Relaxed structures: Ru2PtAl3

Hydrostatic pressure was applied to Ru2PtAl3. The atoms and the lattice relaxed at each pressure.

Ru2PtAl3 (Cmmm), relaxed in MS-B86bl (VASP):
{"group": "Cmmm", "cell": {"a": 4.193, "b": 12.613, "c": 3.07}, "sites": [["Al", "2c", 0, 0.5, 0.5], ["Al", "4j", 0, 0.1727, 0.5], ["Pt", "2a", 0, 0, 0], ["Ru", "4i", 0, 0.3374, 0]]}

Ru2PtAl3 (Cmmm), relaxed in SCAN (VASP):
{"group": "Cmmm", "cell": {"a": 4.158, "b": 12.5, "c": 3.036}, "sites": [["Al", "2c", 0, 0.5, 0.5], ["Al", "4j", 0, 0.1719, 0.5], ["Pt", "2a", 0, 0, 0], ["Ru", "4i", 0, 0.3368, 0]]}

Ru2PtAl3 (Cmmm), relaxed in HSE03 (our DFT code):
{"group": "Cmmm", "cell": {"a": 4.18, "b": 12.579, "c": 3.054}, "sites": [["Al", "2c", 0, 0.5, 0.5], ["Al", "4j", 0, 0.1741, 0.5], ["Pt", "2a", 0, 0, 0], ["Ru", "4i", 0, 0.3377, 0]]}

Ru2PtAl3 (Cmmm), at 1.5 GPa, relaxed in r2SCAN (our DFT code):
{"group": "Cmmm", "cell": {"a": 4.179, "b": 12.575, "c": 3.056}, "sites": [["Al", "2c", 0, 0.5, 0.5], ["Al", "4j", 0, 0.1734, 0.5], ["Pt", "2a", 0, 0, 0], ["Ru", "4i", 0, 0.3375, 0]]}

Ru2PtAl3 (Cmmm), at 1.5 GPa, relaxed in PBEsol (our DFT code):
{"group": "Cmmm", "cell": {"a": 4.17, "b": 12.548, "c": 3.051}, "sites": [["Al", "2c", 0, 0.5, 0.5], ["Al", "4j", 0, 0.1732, 0.5], ["Pt", "2a", 0, 0, 0], ["Ru", "4i", 0, 0.3375, 0]]}

Ru2PtAl3 (Cmmm), at 1.5 GPa, relaxed in MS-B86bl (VASP):
{"group": "Cmmm", "cell": {"a": 4.184, "b": 12.585, "c": 3.062}, "sites": [["Al", "2c", 0, 0.5, 0.5], ["Al", "4j", 0, 0.1727, 0.5], ["Pt", "2a", 0, 0, 0], ["Ru", "4i", 0, 0.3374, 0]]}

Ru2PtAl3 (Cmmm), at 1.5 GPa, relaxed in SCAN (VASP):
{"group": "Cmmm", "cell": {"a": 4.15, "b": 12.477, "c": 3.028}, "sites": [["Al", "2c", 0, 0.5, 0.5], ["Al", "4j", 0, 0.1719, 0.5], ["Pt", "2a", 0, 0, 0], ["Ru", "4i", 0, 0.3368, 0]]}

Ru2PtAl3 (Cmmm), at 1.5 GPa, relaxed in HSE06 (our DFT code):
{"group": "Cmmm", "cell": {"a": 4.169, "b": 12.544, "c": 3.044}, "sites": [["Al", "2c", 0, 0.5, 0.5], ["Al", "4j", 0, 0.1741, 0.5], ["Pt", "2a", 0, 0, 0], ["Ru", "4i", 0, 0.3377, 0]]}

Ru2PtAl3 (Cmmm), at 1.5 GPa, relaxed in HSE03 (our DFT code):
{"group": "Cmmm", "cell": {"a": 4.171, "b": 12.551, "c": 3.046}, "sites": [["Al", "2c", 0, 0.5, 0.5], ["Al", "4j", 0, 0.174, 0.5], ["Pt", "2a", 0, 0, 0], ["Ru", "4i", 0, 0.3377, 0]]}

Ru2PtAl3 (Cmmm), at 3 GPa, relaxed in r2SCAN (our DFT code):
{"group": "Cmmm", "cell": {"a": 4.17, "b": 12.548, "c": 3.049}, "sites": [["Al", "2c", 0, 0.5, 0.5], ["Al", "4j", 0, 0.1733, 0.5], ["Pt", "2a", 0, 0, 0], ["Ru", "4i", 0, 0.3374, 0]]}

Ru2PtAl3 (Cmmm), at 3 GPa, relaxed in PBEsol (our DFT code):
{"group": "Cmmm", "cell": {"a": 4.162, "b": 12.521, "c": 3.043}, "sites": [["Al", "2c", 0, 0.5, 0.5], ["Al", "4j", 0, 0.1732, 0.5], ["Pt", "2a", 0, 0, 0], ["Ru", "4i", 0, 0.3375, 0]]}

Ru2PtAl3 (Cmmm), at 3 GPa, relaxed in MS-B86bl (VASP):
{"group": "Cmmm", "cell": {"a": 4.175, "b": 12.558, "c": 3.055}, "sites": [["Al", "2c", 0, 0.5, 0.5], ["Al", "4j", 0, 0.1727, 0.5], ["Pt", "2a", 0, 0, 0], ["Ru", "4i", 0, 0.3373, 0]]}

Ru2PtAl3 (Cmmm), at 3 GPa, relaxed in SCAN (VASP):
{"group": "Cmmm", "cell": {"a": 4.142, "b": 12.453, "c": 3.021}, "sites": [["Al", "2c", 0, 0.5, 0.5], ["Al", "4j", 0, 0.1719, 0.5], ["Pt", "2a", 0, 0, 0], ["Ru", "4i", 0, 0.3368, 0]]}

Ru2PtAl3 (Cmmm), at 3 GPa, relaxed in HSE06 (our DFT code):
{"group": "Cmmm", "cell": {"a": 4.16, "b": 12.517, "c": 3.037}, "sites": [["Al", "2c", 0, 0.5, 0.5], ["Al", "4j", 0, 0.1741, 0.5], ["Pt", "2a", 0, 0, 0], ["Ru", "4i", 0, 0.3377, 0]]}

Ru2PtAl3 (Cmmm), at 3 GPa, relaxed in HSE03 (our DFT code):
{"group": "Cmmm", "cell": {"a": 4.163, "b": 12.525, "c": 3.039}, "sites": [["Al", "2c", 0, 0.5, 0.5], ["Al", "4j", 0, 0.174, 0.5], ["Pt", "2a", 0, 0, 0], ["Ru", "4i", 0, 0.3376, 0]]}

Ru2PtAl3 (Cmmm), at 4.5 GPa, relaxed in r2SCAN (our DFT code):
{"group": "Cmmm", "cell": {"a": 4.162, "b": 12.522, "c": 3.042}, "sites": [["Al", "2c", 0, 0.5, 0.5], ["Al", "4j", 0, 0.1733, 0.5], ["Pt", "2a", 0, 0, 0], ["Ru", "4i", 0, 0.3374, 0]]}

Ru2PtAl3 (Cmmm), at 4.5 GPa, relaxed in PBEsol (our DFT code):
{"group": "Cmmm", "cell": {"a": 4.153, "b": 12.495, "c": 3.036}, "sites": [["Al", "2c", 0, 0.5, 0.5], ["Al", "4j", 0, 0.1732, 0.5], ["Pt", "2a", 0, 0, 0], ["Ru", "4i", 0, 0.3374, 0]]}

Ru2PtAl3 (Cmmm), at 4.5 GPa, relaxed in MS-B86bl (VASP):
{"group": "Cmmm", "cell": {"a": 4.167, "b": 12.531, "c": 3.047}, "sites": [["Al", "2c", 0, 0.5, 0.5], ["Al", "4j", 0, 0.1726, 0.5], ["Pt", "2a", 0, 0, 0], ["Ru", "4i", 0, 0.3373, 0]]}

Ru2PtAl3 (Cmmm), at 4.5 GPa, relaxed in SCAN (VASP):
{"group": "Cmmm", "cell": {"a": 4.134, "b": 12.429, "c": 3.014}, "sites": [["Al", "2c", 0, 0.5, 0.5], ["Al", "4j", 0, 0.1719, 0.5], ["Pt", "2a", 0, 0, 0], ["Ru", "4i", 0, 0.3368, 0]]}

Ru2PtAl3 (Cmmm), at 4.5 GPa, relaxed in HSE06 (our DFT code):
{"group": "Cmmm", "cell": {"a": 4.152, "b": 12.492, "c": 3.03}, "sites": [["Al", "2c", 0, 0.5, 0.5], ["Al", "4j", 0, 0.174, 0.5], ["Pt", "2a", 0, 0, 0], ["Ru", "4i", 0, 0.3376, 0]]}

Ru2PtAl3 (Cmmm), at 4.5 GPa, relaxed in HSE03 (our DFT code):
{"group": "Cmmm", "cell": {"a": 4.155, "b": 12.499, "c": 3.032}, "sites": [["Al", "2c", 0, 0.5, 0.5], ["Al", "4j", 0, 0.174, 0.5], ["Pt", "2a", 0, 0, 0], ["Ru", "4i", 0, 0.3376, 0]]}
